Relaxed crystal structures

SbAsTe3 (P1), relaxed in HSE06+D3:
{"group": "P1", "cell": {"a": 7.025, "b": 7.015, "c": 4.17, "alpha": 106.01, "beta": 105.42, "gamma": 120.06}, "sites": [["As", "1a", 0.4657, 0.799, 0.397], ["Sb", "1a", 0.824, 0.4706, 0.4375], ["Te", "1a", 0.3327, 0.0048, 0.0328], ["Te", "1a", 0.0406, 0.3301, 0.0284], ["Te", "1a", 0.7013, 0.7079, 0.0453]]}

AsPTe3 (P1), relaxed in HSE06+D3:
{"group": "P1", "cell": {"a": 12.799, "b": 4.219, "c": 6.548, "alpha": 72.02, "beta": 57.43, "gamma": 90.76}, "sites": [["P", "1a", 0.296, 0.925, 0.875], ["P", "1a", 0.724, 0.3205, 0.1269], ["As", "1a", 0.4523, 0.3213, 0.1277], ["As", "1a", 0.0287, 0.9877, 0.839], ["Te", "1a", 0.4832, 0.6488, 0.6863], ["Te", "1a", 0.8164, 0.8763, 0.2882], ["Te", "1a", 0.2602, 0.8241, 0.3044], ["Te", "1a", 0.9259, 0.6436, 0.6941], ["Te", "1a", 0.1009, 0.4811, 0.0695], ["Te", "1a", 0.6538, 0.0642, 0.9029]]}

PtBTe3 (R-3), relaxed in HSE06+D3:
{"group": "R-3", "cell": {"a": 6.5, "c": 17.489}, "sites": [["Pt", "6c", 0, 0, 0.335], ["B", "6c", 0, 0, 0.0474], ["Te", "18f", 0.3318, 0.0044, 0.0877]]}

PtBTe3 (R-3), relaxed in r2SCAN+rVV10:
{"group": "R-3", "cell": {"a": 6.52, "c": 19.637}, "sites": [["Pt", "6c", 0, 0, 0.3344], ["B", "6c", 0, 0, 0.0425], ["Te", "18f", 0.3338, 0.0034, 0.0803]]}
